Relaxed structures from a DFT study of the reaction N-H* + Hf(NEtMe)4 → N-Hf(NEtMe)3* + HNEtMe (first ligand exchange) on AlN(10-10), with one NH2 on each top Al and one H on each top N

They can include metastable forms and reference structures, such as a clean host or a free molecule. Learned potentials proposed many of the starting structures, and made any amorphous part.

A slab (Al48H36N60), relaxed in r2SCAN+rVV10 with the first 72 atoms held:
144
Lattice="10.556 0 0 -4.6852 8.7729 0 0 0 35" pbc="T T F"
H 1.182 0.505 6
H 3.919 1.971 6
H 6.657 3.428 6
H -1.161 4.895 6
H 1.577 6.352 6
H 4.315 7.818 6
H 2.739 0.37 6.476
H 5.476 1.83 6.475
H 8.215 3.294 6.476
H 0.396 4.754 6.475
H 3.135 6.218 6.476
H 5.872 7.679 6.476
N 1.778 0.233 6.77
N 4.515 1.695 6.77
N 7.253 3.156 6.771
N -0.566 4.62 6.77
N 2.173 6.081 6.771
N 4.91 7.544 6.77
H 8.093 1.277 7.665
H 0.274 2.738 7.665
H 3.012 4.201 7.665
H 5.75 5.662 7.665
H -2.068 7.125 7.665
H 0.67 8.586 7.665
Al 1.391 0.721 8.49
Al 4.128 2.183 8.49
Al 6.866 3.645 8.49
Al -0.952 5.107 8.49
Al 1.786 6.569 8.49
Al 4.524 8.031 8.49
N 8.298 0.921 8.607
N 0.48 2.384 8.607
N 3.218 3.846 8.607
N 5.956 5.308 8.607
N -1.863 6.77 8.607
N 0.875 8.232 8.607
N 3.023 0.95 9.423
N 5.761 2.412 9.423
N -2.057 3.875 9.423
N 0.681 5.337 9.423
N 3.418 6.799 9.423
N -4.4 8.261 9.423
Al 6.633 0.752 9.457
Al 9.371 2.214 9.457
Al 1.553 3.676 9.457
Al 4.29 5.138 9.457
Al 7.028 6.6 9.457
Al -0.79 8.062 9.457
Al 0.003 0.001 11.213
N 6.924 0.212 11.232
Al 2.741 1.463 11.213
N -0.894 1.674 11.232
Al 5.479 2.925 11.213
N 1.843 3.136 11.232
Al -2.339 4.387 11.213
N 4.581 4.598 11.232
Al 0.398 5.849 11.213
N -3.237 6.06 11.232
Al 3.136 7.311 11.213
N -0.499 7.522 11.232
Al 5.278 0.001 12.131
N 1.648 0.213 12.116
Al 8.016 1.463 12.131
N 4.386 1.676 12.116
Al 0.198 2.925 12.131
N 7.124 3.138 12.116
Al 2.936 4.387 12.131
N -0.694 4.6 12.116
Al 5.673 5.849 12.131
N 2.043 6.062 12.116
Al -2.145 7.311 12.131
N 4.781 7.524 12.116
Al 1.369 0.732 13.905
N 8.295 0.944 13.92
Al 4.107 2.194 13.905
N 0.477 2.407 13.92
Al 6.845 3.656 13.905
N 3.215 3.869 13.919
Al -0.974 5.118 13.905
N 5.952 5.331 13.919
Al 1.764 6.58 13.905
N -1.866 6.793 13.92
Al 4.502 8.043 13.905
N 0.872 8.255 13.92
Al 6.65 0.732 14.822
N 3.015 0.943 14.804
Al -1.168 2.194 14.822
N 5.753 2.405 14.804
Al 1.57 3.656 14.822
N -2.065 3.867 14.804
Al 4.307 5.118 14.822
N 0.672 5.329 14.804
Al -3.511 6.58 14.822
N 3.41 6.791 14.804
Al -0.773 8.043 14.822
N -4.408 8.254 14.804
Al 10.542 0.021 16.579
N 6.931 0.22 16.612
Al 2.724 1.483 16.579
N -0.886 1.682 16.612
Al 5.462 2.945 16.579
N 1.852 3.143 16.611
Al 8.199 4.407 16.579
N 4.59 4.605 16.611
Al 0.38 5.87 16.579
N -3.229 6.067 16.612
Al 3.119 7.332 16.579
N -0.492 7.53 16.612
N 1.651 0.191 17.427
N 4.389 1.653 17.429
N 7.126 3.115 17.428
N -0.692 4.577 17.429
N 2.046 6.039 17.427
N 4.784 7.501 17.428
Al 8.036 1.453 17.544
Al 0.219 2.914 17.545
Al 2.956 4.377 17.542
Al 5.694 5.838 17.544
Al -2.125 7.302 17.544
Al 0.613 8.763 17.545
H 1.444 0.548 18.369
H 4.182 2.011 18.37
H 6.92 3.474 18.369
H -0.897 4.932 18.371
H 1.84 6.393 18.37
H 4.577 7.854 18.371
N 8.417 0.968 19.266
N 0.61 2.419 19.262
N 3.342 3.892 19.263
N 6.085 5.344 19.262
N -1.745 6.818 19.266
N 1 8.27 19.264
H 9.379 1.098 19.562
H 1.571 2.562 19.556
H 4.304 4.022 19.559
H 7.045 5.491 19.557
H -0.784 6.95 19.563
H 1.96 8.413 19.559
H 7.822 1.252 20.033
H 0.013 2.684 20.035
H 2.747 4.163 20.034
H 5.486 5.606 20.033
H -2.342 7.102 20.032
H 0.403 8.542 20.034

A molecule (C12H32HfN4), relaxed in r2SCAN+rVV10:
49
C12H32HfN4
Hf 0.244 -0.237 -0.026
C 1.356 2.923 -2.557
C 0.183 1.998 -2.244
N 0.575 0.666 -1.823
C 1.137 -0.136 -2.893
H 2.006 3.02 -1.684
H 1.957 2.544 -3.385
H 1 3.917 -2.835
H -0.47 1.931 -3.132
H -0.424 2.445 -1.451
H 1.293 -1.167 -2.556
H 0.464 -0.178 -3.764
H 2.109 0.234 -3.246
C -3.293 1.68 1.508
C -2.156 0.722 1.852
N -0.932 0.963 1.117
C -0.294 2.228 1.432
H -3.51 1.651 0.438
H -3.046 2.709 1.774
H -4.201 1.409 2.051
H -1.959 0.778 2.937
H -2.475 -0.306 1.65
H -0.856 3.099 1.071
H 0.7 2.282 0.965
H -0.143 2.352 2.516
C -2.449 -1.079 -1.6
C -1.848 -2.335 -0.99
N -0.624 -2.08 -0.255
C -0.075 -3.316 0.271
H -1.774 -0.633 -2.334
H -2.657 -0.326 -0.833
H -3.391 -1.308 -2.1
H -2.589 -2.805 -0.322
H -1.661 -3.071 -1.791
H 0.86 -3.131 0.802
H 0.136 -4.037 -0.533
H -0.773 -3.806 0.967
C 1.033 -0.967 3.089
C 2.296 -0.946 2.243
N 2.058 -0.573 0.862
C 3.307 -0.51 0.127
H 1.259 -1.323 4.096
H 0.277 -1.635 2.665
H 0.594 0.028 3.168
H 2.772 -1.941 2.278
H 3.023 -0.254 2.7
H 3.831 -1.479 0.134
H 3.996 0.232 0.559
H 3.135 -0.229 -0.914

A slab (Al48C12H68HfN64), relaxed in r2SCAN+rVV10 with the first 72 atoms held:
193
Lattice="10.556 0 0 -4.6852 8.7729 0 0 0 35" pbc="T T F"
H 1.182 0.505 6
H 3.919 1.971 6
H 6.657 3.428 6
H -1.161 4.895 6
H 1.577 6.352 6
H 4.315 7.818 6
H 2.739 0.37 6.476
H 5.476 1.83 6.475
H 8.215 3.294 6.476
H 0.396 4.754 6.476
H 3.135 6.218 6.476
H 5.872 7.679 6.476
N 1.778 0.233 6.77
N 4.515 1.695 6.77
N 7.253 3.156 6.771
N -0.566 4.62 6.77
N 2.173 6.081 6.771
N 4.91 7.544 6.77
H 8.093 1.277 7.665
H 0.274 2.738 7.665
H 3.012 4.201 7.665
H 5.75 5.662 7.665
H -2.068 7.125 7.665
H 0.67 8.586 7.665
Al 1.391 0.721 8.49
Al 4.128 2.183 8.49
Al 6.866 3.645 8.49
Al -0.952 5.107 8.49
Al 1.786 6.569 8.49
Al 4.524 8.031 8.49
N 8.298 0.921 8.607
N 0.48 2.384 8.607
N 3.218 3.846 8.607
N 5.956 5.308 8.607
N -1.863 6.77 8.607
N 0.875 8.232 8.607
N 3.023 0.95 9.423
N 5.761 2.412 9.423
N -2.057 3.875 9.423
N 0.681 5.337 9.423
N 3.418 6.799 9.423
N -4.4 8.261 9.423
Al 6.633 0.752 9.457
Al 9.371 2.214 9.457
Al 1.553 3.676 9.457
Al 4.29 5.138 9.457
Al 7.028 6.6 9.457
Al -0.79 8.062 9.457
Al 0.003 0.001 11.213
N 6.924 0.212 11.232
Al 2.741 1.463 11.213
N -0.894 1.674 11.232
Al 5.479 2.925 11.213
N 1.843 3.136 11.232
Al -2.339 4.387 11.213
N 4.581 4.598 11.232
Al 0.398 5.849 11.213
N -3.237 6.06 11.232
Al 3.136 7.311 11.213
N -0.499 7.522 11.232
Al 5.278 0.001 12.131
N 1.648 0.213 12.116
Al 8.016 1.463 12.131
N 4.386 1.676 12.116
Al 0.198 2.925 12.131
N 7.124 3.138 12.116
Al 2.936 4.387 12.131
N -0.694 4.6 12.116
Al 5.673 5.849 12.131
N 2.043 6.062 12.116
Al -2.145 7.311 12.131
N 4.781 7.524 12.116
Al 1.37 0.732 13.905
N 8.292 0.942 13.92
Al 4.108 2.194 13.906
N 0.476 2.406 13.917
Al 6.845 3.657 13.905
N 3.215 3.869 13.92
Al -0.973 5.118 13.907
N 5.952 5.331 13.919
Al 1.764 6.581 13.905
N -1.864 6.793 13.922
Al 4.503 8.042 13.906
N 0.871 8.255 13.92
Al 6.646 0.73 14.823
N 3.017 0.942 14.803
Al -1.17 2.193 14.818
N 5.756 2.406 14.805
Al 1.567 3.655 14.819
N 8.489 3.866 14.805
Al 4.308 5.118 14.821
N 0.674 5.332 14.806
Al -3.51 6.579 14.823
N 3.409 6.792 14.805
Al -0.772 8.043 14.826
N -4.405 8.253 14.802
Al -0.008 0.021 16.577
N 6.915 0.216 16.618
Al 2.728 1.479 16.578
N -0.89 1.678 16.602
Al 5.462 2.944 16.578
N 1.846 3.132 16.603
Al -2.351 4.409 16.581
N 4.593 4.6 16.609
Al 0.378 5.871 16.582
N -3.233 6.06 16.612
Al 3.121 7.334 16.579
N -0.49 7.536 16.622
N 1.66 0.189 17.426
N 4.393 1.659 17.43
N 7.131 3.112 17.434
N -0.688 4.576 17.423
N 2.055 6.03 17.42
N 4.789 7.504 17.418
Al 8.041 1.431 17.536
Al 0.211 2.914 17.536
Al 2.954 4.353 17.53
Al 5.685 5.844 17.543
Al 5.282 0.002 17.561
Al -2.127 7.289 17.553
H 4.557 7.888 18.348
H 1.444 0.521 18.374
H 4.162 2.065 18.352
H 6.985 3.382 18.408
H -0.872 4.98 18.356
H 1.91 6.317 18.39
N 8.407 0.862 19.225
N 3.32 3.808 19.232
N -1.794 6.697 19.245
N 0.523 2.409 19.256
N 5.872 5.528 19.322
N 0.876 8.339 19.368
H 9.359 1.058 19.523
H 0.481 7.416 19.548
H 1.883 8.236 19.508
H 1.473 2.41 19.599
H 4.145 4.28 19.598
H -2.626 6.243 19.616
H 6.31 4.772 19.825
H 7.814 0.968 20.045
H -0.071 2.7 20.021
H 2.612 3.863 19.951
H 5.579 6.215 20.003
H -1.462 7.3 19.994
H 3.376 1.21 20.332
H 5.449 2.263 20.295
H 7.041 3.018 20.444
H 0.907 5.114 20.504
H 3.242 6.248 20.467
H 1.853 0.352 20.569
C 6.204 2.581 21.021
C 2.715 0.787 21.094
C 0.859 5.469 21.55
C 3.052 6.539 21.518
H -1.623 3.075 21.575
H 5.766 3.397 21.617
H 3.515 7.529 21.642
H 2.322 1.63 21.695
H -3.893 7.601 21.732
N 6.638 1.476 21.844
H -0.198 5.656 21.764
N 1.628 6.674 21.76
H 9.463 1.407 21.862
N -1.271 8.595 21.91
H -2.798 6.229 21.963
Hf 0.794 8.517 22.041
H 1.176 4.632 22.19
H 4.841 5.55 22.238
C 8.982 2.275 22.32
H 3.412 4.524 22.278
C 3.766 5.545 22.432
C -3.23 7.108 22.449
C 7.596 1.915 22.855
C -2.135 8.048 22.951
H -0.935 2.627 23.133
H 6.713 6.769 23.287
H 7.191 2.793 23.39
H 2.073 0.102 23.505
H 3.608 5.807 23.48
H 7.701 1.12 23.597
H -1.511 7.51 23.67
H 4.678 1.554 24.078
N 0.887 8.422 24.079
H 1.414 6.446 24.393
C 5.052 0.805 24.787
H 3.443 7.777 24.947
C 1.317 7.366 24.974
H 4.214 0.531 25.446
H 5.808 1.307 25.406
H 0.54 7.185 25.736
C 2.642 7.649 25.68
H 2.914 6.822 26.342
H 2.593 8.555 26.287

A slab (Al48C12H68HfN64), relaxed in r2SCAN+rVV10 with the first 72 atoms held:
193
Lattice="10.556 0 0 -4.6852 8.7729 0 0 0 35" pbc="T T F"
H 1.182 0.505 6
H 3.919 1.971 6
H 6.657 3.428 6
H -1.161 4.895 6
H 1.577 6.352 6
H 4.315 7.818 6
H 2.739 0.37 6.476
H 5.476 1.83 6.475
H 8.215 3.294 6.476
H 0.396 4.754 6.476
H 3.135 6.218 6.476
H 5.872 7.679 6.476
N 1.778 0.233 6.77
N 4.515 1.695 6.77
N 7.253 3.156 6.771
N -0.566 4.62 6.77
N 2.173 6.081 6.771
N 4.91 7.544 6.77
H 8.093 1.277 7.665
H 0.274 2.738 7.665
H 3.012 4.201 7.665
H 5.75 5.662 7.665
H -2.068 7.125 7.665
H 0.67 8.586 7.665
Al 1.391 0.721 8.49
Al 4.128 2.183 8.49
Al 6.866 3.645 8.49
Al -0.952 5.107 8.49
Al 1.786 6.569 8.49
Al 4.524 8.031 8.49
N 8.298 0.921 8.607
N 0.48 2.384 8.607
N 3.218 3.846 8.607
N 5.956 5.308 8.607
N -1.863 6.77 8.607
N 0.875 8.232 8.607
N 3.023 0.95 9.423
N 5.761 2.412 9.423
N -2.057 3.875 9.423
N 0.681 5.337 9.423
N 3.418 6.799 9.423
N -4.4 8.261 9.423
Al 6.633 0.752 9.457
Al 9.371 2.214 9.457
Al 1.553 3.676 9.457
Al 4.29 5.138 9.457
Al 7.028 6.6 9.457
Al -0.79 8.062 9.457
Al 0.003 0.001 11.213
N 6.924 0.212 11.232
Al 2.741 1.463 11.213
N -0.894 1.674 11.232
Al 5.479 2.925 11.213
N 1.843 3.136 11.232
Al -2.339 4.387 11.213
N 4.581 4.598 11.232
Al 0.398 5.849 11.213
N -3.237 6.06 11.232
Al 3.136 7.311 11.213
N -0.499 7.522 11.232
Al 5.278 0.001 12.131
N 1.648 0.213 12.116
Al 8.016 1.463 12.131
N 4.386 1.676 12.116
Al 0.198 2.925 12.131
N 7.124 3.138 12.116
Al 2.936 4.387 12.131
N -0.694 4.6 12.116
Al 5.673 5.849 12.131
N 2.043 6.062 12.116
Al -2.145 7.311 12.131
N 4.781 7.524 12.116
Al 1.37 0.732 13.904
N 8.293 0.942 13.92
Al 4.107 2.194 13.906
N 0.475 2.405 13.917
Al 6.845 3.657 13.904
N 3.215 3.868 13.92
Al -0.973 5.118 13.906
N 5.952 5.332 13.921
Al 1.764 6.582 13.903
N -1.865 6.792 13.922
Al 4.504 8.042 13.907
N 0.871 8.255 13.919
Al 6.646 0.733 14.822
N 3.015 0.942 14.803
Al -1.171 2.192 14.821
N 5.754 2.407 14.803
Al 1.567 3.654 14.818
N -2.066 3.867 14.803
Al 4.307 5.118 14.823
N 0.675 5.332 14.802
Al -3.509 6.58 14.828
N 3.407 6.791 14.803
Al -0.774 8.044 14.823
N -4.403 8.254 14.804
Al -0.005 0.025 16.579
N 6.914 0.221 16.616
Al 2.726 1.474 16.581
N -0.89 1.678 16.606
Al 5.471 2.944 16.579
N 1.846 3.129 16.602
Al 8.199 4.403 16.579
N 4.592 4.599 16.614
Al 0.379 5.874 16.575
N -3.234 6.06 16.622
Al 3.115 7.34 16.574
N -0.494 7.535 16.615
N 1.666 0.179 17.444
N 4.395 1.656 17.424
N 7.133 3.113 17.434
N -0.685 4.574 17.405
N 2.055 6.025 17.423
N 4.779 7.515 17.398
Al 0.211 2.91 17.532
Al 2.956 4.35 17.526
Al 5.676 5.853 17.541
Al 8.038 1.44 17.553
Al -2.123 7.276 17.563
Al 0.6 8.77 17.551
H 4.569 7.859 18.345
H 1.441 0.536 18.382
H 4.165 2.013 18.361
H 6.95 3.481 18.376
H -0.816 4.951 18.351
H 1.902 6.333 18.385
N 3.31 3.793 19.228
N 8.363 0.881 19.251
N 0.519 2.427 19.258
N 5.962 5.46 19.305
N -1.746 6.698 19.252
N 0.873 8.323 19.347
H 0.458 7.406 19.516
H 1.88 8.23 19.496
H 9.313 1.004 19.585
H 1.453 2.546 19.63
H 4.263 3.852 19.561
H -2.168 5.864 19.636
H 6.602 6.104 19.758
H 5.15 5.422 19.908
H 7.736 1.034 20.043
H -0.139 2.64 19.996
H 2.713 4.016 20.011
H -1.516 7.302 20.04
H 3.062 1.009 20.186
H 6.288 3.006 20.303
H 3.211 6.258 20.439
H 0.965 5.062 20.471
H 4.882 1.972 20.585
H 1.628 0.127 20.723
C 2.543 0.632 21.073
C 5.74 2.443 21.076
C 0.826 5.419 21.511
C 2.996 6.524 21.49
H -0.243 5.651 21.588
H 2.218 1.507 21.652
N 6.569 1.458 21.731
H 8.169 2.803 21.739
N 1.577 6.636 21.74
H 3.492 7.48 21.681
H 5.339 3.202 21.776
N -1.292 8.496 21.813
Hf 0.772 8.494 22.003
H 3.497 5.775 22.122
H -2.793 7.064 22.126
H 9.208 0.609 22.193
H 0.519 3.409 22.269
C 7.66 2.105 22.432
H 2.189 3.958 22.403
C 1.147 4.279 22.477
C -2.061 7.648 22.716
C 8.682 1.134 22.995
H 7.268 2.738 23.247
H -1.384 6.921 23.176
H 1.148 0.313 23.412
H 0.965 4.594 23.506
H 8.199 0.393 23.637
H 9.426 1.668 23.591
C -2.799 8.395 23.822
N 0.97 8.465 24.044
H 4.955 1.678 24.053
H 1.995 6.688 24.329
H 2.593 0.192 24.428
H -3.328 7.695 24.473
C 5.339 0.921 24.747
C 1.491 7.446 24.935
H 6.228 1.348 25.238
H -0.302 6.251 25.17
H 4.574 0.789 25.525
H 2.256 7.888 25.597
C 0.431 6.763 25.799
H -0.106 7.479 26.423
H 0.889 6.024 26.461

A slab (Al48C12H68HfN64), relaxed in r2SCAN+rVV10 with the first 72 atoms held:
193
Lattice="10.556 0 0 -4.6852 8.7729 0 0 0 35" pbc="T T F"
H 1.182 0.505 6
H 3.919 1.971 6
H 6.657 3.428 6
H -1.161 4.895 6
H 1.577 6.352 6
H 4.315 7.818 6
H 2.739 0.37 6.476
H 5.476 1.83 6.475
H 8.215 3.294 6.476
H 0.396 4.754 6.476
H 3.135 6.218 6.476
H 5.872 7.679 6.476
N 1.778 0.233 6.77
N 4.515 1.695 6.77
N 7.253 3.156 6.771
N -0.566 4.62 6.77
N 2.173 6.081 6.771
N 4.91 7.544 6.77
H 8.093 1.277 7.665
H 0.274 2.738 7.665
H 3.012 4.201 7.665
H 5.75 5.662 7.665
H -2.068 7.125 7.665
H 0.67 8.586 7.665
Al 1.391 0.721 8.49
Al 4.128 2.183 8.49
Al 6.866 3.645 8.49
Al -0.952 5.107 8.49
Al 1.786 6.569 8.49
Al 4.524 8.031 8.49
N 8.298 0.921 8.607
N 0.48 2.384 8.607
N 3.218 3.846 8.607
N 5.956 5.308 8.607
N -1.863 6.77 8.607
N 0.875 8.232 8.607
N 3.023 0.95 9.423
N 5.761 2.412 9.423
N -2.057 3.875 9.423
N 0.681 5.337 9.423
N 3.418 6.799 9.423
N -4.4 8.261 9.423
Al 6.633 0.752 9.457
Al 9.371 2.214 9.457
Al 1.553 3.676 9.457
Al 4.29 5.138 9.457
Al 7.028 6.6 9.457
Al -0.79 8.062 9.457
Al 0.003 0.001 11.213
N 6.924 0.212 11.232
Al 2.741 1.463 11.213
N -0.894 1.674 11.232
Al 5.479 2.925 11.213
N 1.843 3.136 11.232
Al -2.339 4.387 11.213
N 4.581 4.598 11.232
Al 0.398 5.849 11.213
N -3.237 6.06 11.232
Al 3.136 7.311 11.213
N -0.499 7.522 11.232
Al 5.278 0.001 12.131
N 1.648 0.213 12.116
Al 8.016 1.463 12.131
N 4.386 1.676 12.116
Al 0.198 2.925 12.131
N 7.124 3.138 12.116
Al 2.936 4.387 12.131
N -0.694 4.6 12.116
Al 5.673 5.849 12.131
N 2.043 6.062 12.116
Al -2.145 7.311 12.131
N 4.781 7.524 12.116
Al 1.369 0.731 13.904
N 8.294 0.942 13.919
Al 4.108 2.193 13.905
N 0.476 2.407 13.918
Al 6.846 3.657 13.903
N 3.215 3.869 13.919
Al -0.973 5.118 13.908
N 5.953 5.332 13.918
Al 1.763 6.582 13.906
N -1.862 6.793 13.923
Al 4.502 8.041 13.907
N 0.871 8.255 13.921
Al 6.649 0.731 14.822
N 3.015 0.939 14.801
Al -1.17 2.193 14.82
N 5.756 2.406 14.8
Al 1.568 3.657 14.818
N 8.49 3.866 14.804
Al 4.308 5.121 14.819
N 0.674 5.334 14.811
Al -3.51 6.58 14.822
N 3.405 6.791 14.809
Al -0.769 8.042 14.829
N -4.407 8.253 14.801
Al 10.541 0.02 16.577
N 6.92 0.215 16.615
Al 2.718 1.482 16.571
N -0.89 1.68 16.606
Al 5.465 2.951 16.571
N 1.847 3.142 16.603
Al 8.201 4.401 16.582
N 4.593 4.61 16.604
Al 0.378 5.865 16.589
N -3.226 6.061 16.609
Al 3.12 7.335 16.585
N -0.481 7.533 16.632
N 1.653 0.188 17.423
N 4.382 1.667 17.409
N 7.128 3.105 17.436
N -0.693 4.575 17.426
N 4.786 7.497 17.417
Al 5.28 0.018 17.546
Al 0.212 2.917 17.537
Al 2.964 4.356 17.53
Al 5.696 5.846 17.541
N 2.047 6.037 17.451
Al 8.041 1.435 17.551
Al -2.129 7.291 17.551
H 4.15 2.066 18.333
H 4.577 7.893 18.349
H 1.449 0.532 18.369
H 6.919 3.449 18.381
H -0.9 4.96 18.362
H 1.9 6.296 18.428
N 8.492 0.88 19.224
N 3.402 3.815 19.216
N -1.708 6.762 19.244
N 0.581 2.434 19.252
N 6.055 5.374 19.268
N 0.909 8.647 19.4
H 9.442 1.112 19.498
H 4.337 4.08 19.518
H 5.878 0.83 19.62
H 1.543 2.485 19.563
H 7.019 5.377 19.577
H -0.864 7.195 19.612
H 1.768 8.125 19.57
H 0 2.706 20.034
H 2.785 3.934 20.006
H 5.496 5.716 20.039
H -2.387 6.883 19.985
H 7.923 0.902 20.063
H 3.391 1.093 20.33
H 0.932 5.078 20.258
H 3.26 6.251 20.414
H 1.832 0.337 20.615
H 6.945 2.928 20.644
H 5.265 2.423 20.846
C 2.712 0.759 21.119
C 0.843 5.364 21.32
C 6.218 2.542 21.376
H -0.226 5.503 21.512
C 3.005 6.492 21.465
N 1.564 6.573 21.635
H 3.429 7.49 21.648
H 2.357 1.66 21.657
H -3.931 7.582 21.73
H 9.479 1.133 21.802
H 8.962 2.828 21.774
H 1.167 4.494 21.915
N 6.633 1.304 22.008
N -1.324 8.595 22.006
H 6.063 3.343 22.115
H -2.847 6.231 22.12
Hf 0.73 8.38 22.102
H 3.385 4.464 22.19
H 4.789 5.524 22.226
C 9.048 1.938 22.403
C 3.707 5.49 22.378
C -3.311 7.14 22.516
C 7.694 1.533 22.985
C -2.247 8.113 23.026
H -0.806 2.17 23.208
H 6.578 6.851 23.331
H 3.505 5.722 23.425
H 1.927 0.198 23.498
H 7.821 0.621 23.577
H 7.374 2.318 23.692
H -1.669 7.619 23.81
N 0.819 8.104 24.121
H 1.264 6.089 24.235
H 4.739 1.283 24.289
C 5.073 0.458 24.929
C 1.133 6.934 24.916
H 3.25 7.323 25.166
H 4.228 0.188 25.582
H 5.87 0.857 25.571
H 0.278 6.687 25.571
C 2.383 7.077 25.783
H 2.592 6.144 26.313
H 2.27 7.862 26.532

A slab (Al48C12H68HfN64), relaxed in r2SCAN+rVV10 with the first 72 atoms held:
193
Lattice="10.556 0 0 -4.6852 8.7729 0 0 0 35" pbc="T T F"
H 1.182 0.505 6
H 3.92 1.971 6
H 6.657 3.428 6
H -1.161 4.895 6
H 1.577 6.352 6
H 4.315 7.818 6
H 2.739 0.37 6.476
H 5.476 1.83 6.475
H 8.215 3.294 6.476
H 0.396 4.754 6.476
H 3.135 6.218 6.476
H 5.872 7.679 6.476
N 1.778 0.233 6.77
N 4.515 1.695 6.77
N 7.253 3.156 6.77
N -0.566 4.62 6.77
N 2.173 6.081 6.771
N 4.91 7.544 6.77
H 8.093 1.277 7.665
H 0.274 2.738 7.665
H 3.012 4.201 7.665
H 5.75 5.662 7.665
H -2.068 7.125 7.665
H 0.67 8.586 7.665
Al 1.391 0.721 8.49
Al 4.128 2.183 8.49
Al 6.866 3.645 8.49
Al -0.952 5.107 8.49
Al 1.786 6.569 8.49
Al 4.524 8.031 8.49
N 8.298 0.921 8.608
N 0.48 2.384 8.607
N 3.218 3.846 8.607
N 5.956 5.308 8.607
N -1.863 6.77 8.607
N 0.875 8.232 8.607
N 3.023 0.95 9.423
N 5.761 2.412 9.423
N -2.057 3.875 9.423
N 0.681 5.337 9.423
N 3.418 6.799 9.423
N -4.4 8.261 9.423
Al 6.633 0.752 9.457
Al 9.371 2.214 9.457
Al 1.553 3.676 9.457
Al 4.29 5.138 9.457
Al 7.028 6.6 9.457
Al -0.79 8.062 9.457
Al 0.003 0.001 11.213
N 6.924 0.212 11.232
Al 2.741 1.463 11.213
N -0.894 1.674 11.232
Al 5.479 2.925 11.213
N 1.844 3.136 11.232
Al -2.339 4.387 11.213
N 4.581 4.598 11.232
Al 0.398 5.849 11.213
N -3.237 6.06 11.232
Al 3.136 7.311 11.213
N -0.499 7.522 11.232
Al 5.278 0.001 12.131
N 1.648 0.214 12.116
Al 8.016 1.463 12.131
N 4.386 1.676 12.116
Al 0.198 2.925 12.131
N 7.124 3.138 12.116
Al 2.936 4.387 12.131
N -0.694 4.6 12.116
Al 5.673 5.849 12.131
N 2.043 6.062 12.116
Al -2.145 7.311 12.131
N 4.781 7.524 12.116
Al 1.369 0.732 13.906
N 8.296 0.945 13.92
Al 4.107 2.194 13.906
N 0.477 2.407 13.921
Al 6.845 3.655 13.906
N 3.214 3.868 13.92
Al -0.974 5.118 13.905
N 5.952 5.33 13.919
Al 1.764 6.58 13.905
N -1.866 6.793 13.919
Al 4.502 8.043 13.905
N 0.873 8.255 13.919
Al 6.651 0.733 14.821
N 3.015 0.944 14.806
Al -1.168 2.194 14.824
N 5.752 2.405 14.807
Al 1.57 3.655 14.824
N -2.065 3.866 14.805
Al 4.307 5.117 14.823
N 0.672 5.328 14.803
Al -3.512 6.58 14.82
N 3.411 6.791 14.802
Al -0.773 8.044 14.819
N -4.408 8.254 14.805
Al 10.54 0.021 16.58
N 6.935 0.221 16.609
Al 2.725 1.483 16.582
N -0.886 1.683 16.616
Al 5.461 2.944 16.583
N 1.853 3.144 16.615
Al 8.2 4.406 16.58
N 4.588 4.603 16.613
Al 0.379 5.869 16.576
N -3.23 6.066 16.607
Al 3.121 7.332 16.576
N -0.493 7.529 16.606
N 1.65 0.192 17.428
N 4.391 1.647 17.437
N 7.126 3.116 17.431
N -0.691 4.578 17.43
N 2.044 6.042 17.42
N 4.786 7.497 17.427
Al 8.035 1.453 17.548
Al 0.22 2.916 17.549
Al 2.954 4.383 17.545
Al 5.695 5.836 17.542
Al -2.127 7.3 17.534
Al 0.617 8.754 17.539
H 1.446 0.539 18.374
H 4.182 2.007 18.377
H 6.923 3.463 18.376
H -0.898 4.944 18.369
H 1.834 6.399 18.36
H 4.577 7.867 18.364
N 1.025 8.23 19.246
N 8.446 0.962 19.255
N 0.601 2.431 19.274
N 3.332 3.915 19.271
N 6.077 5.344 19.264
N -1.749 6.807 19.252
H 2.001 8.368 19.497
H 9.402 1.116 19.556
H 1.562 2.568 19.573
H 4.288 4.063 19.578
H 7.04 5.46 19.561
H -0.805 7.005 19.569
H 0.003 2.724 20.037
H 2.722 4.161 20.04
H 5.488 5.661 20.022
H -2.378 7.066 20.001
H 0.488 8.569 20.04
H 7.841 1.068 20.059
H 3.125 0.766 20.539
H 5.37 2.095 20.465
H 1.001 6.153 20.846
H 3.16 6.71 20.987
H 4.609 7.686 21.084
H -0.38 5.132 21.234
C 3.267 0.81 21.634
C 5.362 1.968 21.558
C 0.58 5.505 21.625
H 1.253 4.641 21.739
C 3.825 7.214 21.699
H 2.86 1.791 21.937
H 6.407 1.964 21.888
N 4.676 0.756 21.974
H 4.881 2.861 21.983
H -1.84 7.493 22.044
H -3.275 8.538 21.983
H 9.151 1.063 22.114
H 5.038 5.437 22.067
C -2.229 8.483 22.298
N 3.083 8.255 22.404
C 4.444 6.167 22.624
C 8.643 0.516 22.925
N 0.399 6.242 22.865
Hf 1.116 8.145 22.993
H 3.659 5.627 23.159
H 0.192 3.461 23.424
H -1.419 5.357 23.434
H 5.104 6.628 23.363
H -2.198 8.578 23.388
H 8.078 1.244 23.515
H 9.431 0.119 23.584
C -0.403 5.519 23.838
C 0.172 4.167 24.256
H 4.175 1.536 24.438
H 1.193 4.276 24.63
H -0.518 6.155 24.722
N 5.583 0.048 24.911
H -0.437 3.726 25.047
H 3.355 7.523 25.066
H 2.05 6.346 25.245
C 4.702 1.134 25.304
C 2.564 7.178 25.734
H 5.262 1.957 25.774
H 3.953 0.797 26.037
C 1.599 8.299 26.072
H 6.835 0.341 26.571
H 3.034 6.789 26.639
H 0.865 7.938 26.812
